Relaxed structures: Cmcm ScGe2(010) on Fm-3m Ag(100)

5 cells of ScGe2(010) on 9 of Ag(100), with [201] along [011]; the film is strained by +2.5% and +0.1% in the plane and −1.0% along its normal. The learned potential PET-MAD placed the film on the substrate, for up to three pairs of terminations. DFT then relaxed up to 6 Å on each side of the interface, with the rest of the substrate held and the rest of the film rigid, and the same atoms of each slab alone.

The interface (54 Ag, 40 Ge and 20 Sc atoms), relaxed in r2SCAN+rVV10:
114
Lattice="8.6606 0 0 0 8.6606 0 0 0 38.4" pbc="T T F"
Ag 1.441 1.445 6.803
Ag 4.328 1.445 6.803
Ag 7.215 1.445 6.803
Ag 1.441 4.332 6.803
Ag 4.328 4.332 6.803
Ag 7.215 4.332 6.803
Ag 1.441 7.219 6.803
Ag 4.328 7.219 6.803
Ag 7.215 7.219 6.803
Ag 2.885 0 8.81
Ag 5.772 0 8.81
Ag 8.659 0 8.81
Ag 2.885 2.887 8.81
Ag 5.772 2.887 8.81
Ag 8.659 2.887 8.81
Ag 2.885 5.774 8.81
Ag 5.772 5.774 8.81
Ag 8.659 5.774 8.81
Ag 1.444 1.445 10.856
Ag 4.331 1.445 10.856
Ag 7.218 1.445 10.856
Ag 1.444 4.332 10.856
Ag 4.331 4.332 10.856
Ag 7.218 4.332 10.856
Ag 1.444 7.219 10.856
Ag 4.331 7.219 10.856
Ag 7.218 7.219 10.856
Ag 2.877 0.006 12.899
Ag 5.769 0.022 12.898
Ag 0.003 2.867 12.898
Ag 2.896 2.884 12.898
Ag 5.788 2.89 12.894
Ag 0 5.757 12.894
Ag 2.889 5.776 12.909
Ag 5.775 5.791 12.895
Ag 8.645 8.659 12.894
Ag 1.43 1.421 14.948
Ag 4.334 1.471 14.949
Ag 1.455 4.269 14.937
Ag 7.245 4.308 14.928
Ag 4.374 4.358 14.912
Ag 1.402 7.192 14.907
Ag 7.189 7.234 14.926
Ag 4.322 7.281 14.939
Ag 7.212 1.442 14.99
Ag 8.659 5.664 16.918
Ag 2.891 5.779 16.878
Ag 5.787 5.88 16.926
Ag 2.979 2.913 16.961
Ag 5.839 2.983 16.996
Ag 2.783 8.643 16.953
Ag 8.584 8.559 16.991
Ag 5.672 0.116 17.119
Ag 0.087 2.766 17.118
Ge 7.193 1.427 19.171
Ge 1.186 0.562 19.297
Ge 4.531 2.294 19.288
Ge 1.94 3.177 19.344
Ge 5.405 4.903 19.289
Ge 0.308 6.621 19.295
Ge 3.775 8.338 19.343
Ge 8.074 4.121 19.353
Ge 6.305 7.403 19.358
Ge 2.856 5.76 19.456
Sc 6.322 3.165 21.385
Sc 8.054 8.353 21.392
Sc 2.858 1.429 21.451
Sc 1.14 4.9 21.495
Sc 4.575 6.62 21.494
Ge 5.463 0.564 22.152
Ge 0.253 2.295 22.152
Ge 3.733 4.021 22.177
Ge 7.187 5.759 22.174
Ge 1.983 7.498 22.179
Ge 1.125 0.563 23.833
Ge 4.589 2.296 23.833
Ge 8.054 4.028 23.833
Ge 2.857 5.76 23.833
Ge 6.321 7.492 23.833
Sc 7.188 1.429 24.512
Sc 1.992 3.161 24.512
Sc 5.456 4.893 24.512
Sc 0.26 6.625 24.512
Sc 3.724 8.358 24.512
Ge 5.459 0.56 26.685
Ge 2.855 1.425 26.717
Ge 0.263 2.292 26.685
Ge 6.319 3.157 26.717
Ge 3.727 4.024 26.685
Ge 1.123 4.89 26.717
Ge 7.191 5.756 26.685
Ge 4.587 6.622 26.717
Ge 1.995 7.488 26.685
Ge 8.051 8.354 26.717
Sc 1.121 0.562 28.862
Sc 4.586 2.294 28.862
Sc 8.05 4.026 28.862
Sc 2.853 5.758 28.862
Sc 6.318 7.491 28.862
Ge 7.184 1.428 29.558
Ge 1.988 3.16 29.558
Ge 5.452 4.892 29.558
Ge 0.256 6.624 29.558
Ge 3.72 8.357 29.558
Ge 2.854 1.432 31.399
Ge 6.318 3.164 31.399
Ge 1.122 4.896 31.399
Ge 4.586 6.628 31.399
Ge 8.05 8.36 31.399
Sc 5.451 0.566 31.606
Sc 0.255 2.298 31.606
Sc 3.719 4.03 31.606
Sc 7.183 5.762 31.606
Sc 1.987 7.495 31.606

The strained slab of Cmcm ScGe2(010) alone (40 Ge and 20 Sc atoms), relaxed in r2SCAN+rVV10:
60
Lattice="8.6606 0 0 0 8.6606 0 0 0 25.6" pbc="T T F"
Ge 1.122 0.559 6.661
Ge 7.186 1.428 6.729
Ge 4.591 2.294 6.666
Ge 1.988 3.159 6.736
Ge 8.058 4.027 6.67
Ge 5.453 4.895 6.734
Ge 2.852 5.755 6.677
Ge 0.262 6.616 6.733
Ge 6.308 7.483 6.667
Ge 3.725 8.352 6.734
Sc 2.855 1.425 8.849
Sc 8.05 8.351 8.845
Sc 6.319 3.159 8.85
Sc 1.123 4.889 8.859
Sc 4.585 6.621 8.859
Ge 5.453 0.559 9.441
Ge 0.257 2.289 9.441
Ge 3.721 4.022 9.443
Ge 7.185 5.755 9.442
Ge 1.987 7.488 9.442
Ge 1.122 0.559 11.162
Ge 4.586 2.291 11.162
Ge 8.051 4.023 11.162
Ge 2.854 5.755 11.162
Ge 6.319 7.487 11.162
Sc 7.185 1.425 11.841
Sc 1.989 3.157 11.841
Sc 5.453 4.889 11.841
Sc 0.257 6.621 11.841
Sc 3.721 8.353 11.841
Ge 5.456 0.555 14.014
Ge 2.852 1.421 14.046
Ge 0.26 2.288 14.014
Ge 6.316 3.153 14.046
Ge 3.724 4.02 14.014
Ge 1.12 4.885 14.046
Ge 7.188 5.752 14.014
Ge 4.584 6.617 14.046
Ge 1.992 7.484 14.014
Ge 8.048 8.349 14.046
Sc 1.119 0.557 16.191
Sc 4.583 2.29 16.191
Sc 8.047 4.022 16.191
Sc 2.851 5.754 16.191
Sc 6.315 7.486 16.191
Ge 7.181 1.423 16.887
Ge 1.985 3.155 16.887
Ge 5.449 4.888 16.887
Ge 0.253 6.62 16.887
Ge 3.717 8.352 16.887
Ge 2.851 1.427 18.728
Ge 6.315 3.159 18.728
Ge 1.119 4.891 18.728
Ge 4.583 6.624 18.728
Ge 8.047 8.356 18.728
Sc 5.448 0.561 18.935
Sc 0.252 2.294 18.935
Sc 3.716 4.026 18.935
Sc 7.181 5.758 18.935
Sc 1.984 7.49 18.935

The interface (54 Ag, 40 Ge and 20 Sc atoms), relaxed in r2SCAN+rVV10:
114
Lattice="8.6606 0 0 0 8.6606 0 0 0 38.4" pbc="T T F"
Ag 1.441 1.445 6.758
Ag 4.328 1.445 6.758
Ag 7.215 1.445 6.758
Ag 1.441 4.332 6.758
Ag 4.328 4.332 6.758
Ag 7.215 4.332 6.758
Ag 1.441 7.219 6.758
Ag 4.328 7.219 6.758
Ag 7.215 7.219 6.758
Ag 2.885 0 8.765
Ag 5.772 0 8.765
Ag 8.659 0 8.765
Ag 2.885 2.887 8.765
Ag 5.772 2.887 8.765
Ag 8.659 2.887 8.765
Ag 2.885 5.774 8.765
Ag 5.772 5.774 8.765
Ag 8.659 5.774 8.765
Ag 1.444 1.445 10.811
Ag 4.331 1.445 10.811
Ag 7.218 1.445 10.811
Ag 1.444 4.332 10.811
Ag 4.331 4.332 10.811
Ag 7.218 4.332 10.811
Ag 1.444 7.219 10.811
Ag 4.331 7.219 10.811
Ag 7.218 7.219 10.811
Ag 5.779 0.008 12.865
Ag 8.658 0.006 12.856
Ag 0.005 2.896 12.863
Ag 2.894 2.879 12.861
Ag 5.779 2.879 12.864
Ag 0.007 5.778 12.866
Ag 2.879 5.779 12.862
Ag 5.769 5.778 12.875
Ag 2.877 8.656 12.859
Ag 1.436 1.427 14.855
Ag 4.375 1.405 14.928
Ag 4.311 4.296 14.875
Ag 7.236 4.311 14.888
Ag 1.475 4.372 14.917
Ag 4.268 7.253 14.883
Ag 7.25 7.252 14.871
Ag 7.215 1.483 14.952
Ag 1.41 7.198 14.966
Ag 5.738 5.793 16.672
Ag 2.923 2.82 16.821
Ag 0.085 2.947 16.891
Ag 8.639 0.059 16.966
Ag 8.588 5.756 17.027
Ag 2.823 8.639 16.953
Ag 5.821 8.63 16.972
Ag 5.773 2.917 17.106
Ag 2.9 5.777 17.082
Sc 7.733 2.042 19.339
Sc 6.05 5.515 19.349
Sc 0.888 7.251 19.332
Sc 4.307 0.376 19.359
Sc 2.543 3.84 19.374
Ge 1.7 1.213 19.623
Ge 6.908 8.12 19.697
Ge 5.153 2.952 19.814
Ge 8.622 4.664 19.765
Ge 3.465 6.407 19.793
Ge 6.044 1.192 21.534
Ge 0.838 2.919 21.545
Ge 7.766 6.413 21.54
Ge 2.563 8.156 21.525
Ge 4.304 4.68 21.579
Sc 8.636 0.335 22.185
Sc 3.432 2.074 22.19
Sc 6.909 3.802 22.185
Sc 1.698 5.541 22.178
Sc 5.171 7.277 22.194
Ge 1.708 1.206 24.34
Ge 5.173 2.938 24.34
Ge 8.637 4.67 24.34
Ge 3.44 6.403 24.34
Ge 6.905 8.135 24.34
Ge 4.301 0.339 24.372
Ge 7.765 2.072 24.372
Ge 2.568 3.804 24.372
Ge 6.033 5.536 24.372
Ge 0.836 7.268 24.372
Sc 6.034 1.208 26.544
Sc 0.837 2.94 26.544
Sc 4.302 4.672 26.544
Sc 7.766 6.404 26.544
Sc 2.57 8.136 26.544
Ge 8.632 0.342 27.223
Ge 3.435 2.074 27.223
Ge 6.899 3.806 27.223
Ge 1.703 5.538 27.223
Ge 5.167 7.27 27.223
Ge 4.304 0.344 28.949
Ge 7.768 2.076 28.949
Ge 2.572 3.808 28.949
Ge 6.036 5.541 28.949
Ge 0.84 7.273 28.949
Sc 1.705 1.21 29.475
Sc 5.169 2.942 29.475
Sc 8.633 4.674 29.475
Sc 3.437 6.406 29.475
Sc 6.901 8.138 29.475
Ge 8.634 0.342 31.717
Ge 6.033 1.219 31.722
Ge 3.438 2.074 31.717
Ge 0.837 2.951 31.722
Ge 6.902 3.806 31.717
Ge 4.301 4.683 31.722
Ge 1.705 5.538 31.717
Ge 7.765 6.415 31.722
Ge 5.17 7.27 31.717
Ge 2.569 8.147 31.722

The strained slab of Cmcm ScGe2(010) alone (40 Ge and 20 Sc atoms), relaxed in r2SCAN+rVV10:
60
Lattice="8.6606 0 0 0 8.6606 0 0 0 25.6" pbc="T T F"
Sc 4.302 0.343 6.709
Sc 7.766 2.075 6.709
Sc 2.57 3.807 6.709
Sc 6.034 5.539 6.709
Sc 0.838 7.271 6.709
Ge 1.704 1.209 6.971
Ge 5.168 2.941 6.972
Ge 8.632 4.673 6.972
Ge 3.436 6.405 6.972
Ge 6.9 8.137 6.972
Ge 6.034 1.209 8.831
Ge 0.838 2.941 8.831
Ge 4.302 4.673 8.832
Ge 7.766 6.405 8.831
Ge 2.57 8.137 8.831
Sc 8.632 0.343 9.405
Sc 3.436 2.075 9.405
Sc 6.9 3.807 9.405
Sc 1.704 5.539 9.405
Sc 5.168 7.271 9.405
Ge 4.3 0.341 11.588
Ge 1.707 1.207 11.556
Ge 7.764 2.073 11.588
Ge 5.172 2.939 11.556
Ge 2.568 3.805 11.588
Ge 8.636 4.672 11.556
Ge 6.032 5.537 11.588
Ge 3.439 6.404 11.556
Ge 0.836 7.269 11.588
Ge 6.904 8.136 11.556
Sc 6.033 1.209 13.761
Sc 0.837 2.941 13.761
Sc 4.301 4.673 13.761
Sc 7.765 6.405 13.761
Sc 2.569 8.137 13.761
Ge 8.631 0.343 14.44
Ge 3.434 2.075 14.44
Ge 6.899 3.807 14.44
Ge 1.702 5.539 14.44
Ge 5.166 7.271 14.44
Ge 4.303 0.345 16.166
Ge 7.767 2.078 16.166
Ge 2.571 3.81 16.166
Ge 6.035 5.542 16.166
Ge 0.839 7.274 16.166
Sc 1.704 1.211 16.691
Sc 5.168 2.943 16.691
Sc 8.632 4.675 16.691
Sc 3.436 6.407 16.691
Sc 6.9 8.139 16.691
Ge 8.633 0.343 18.934
Ge 6.032 1.22 18.938
Ge 3.437 2.075 18.934
Ge 0.836 2.952 18.938
Ge 6.901 3.807 18.934
Ge 4.3 4.684 18.938
Ge 1.704 5.539 18.934
Ge 7.765 6.416 18.938
Ge 5.169 7.271 18.934
Ge 2.568 8.148 18.938
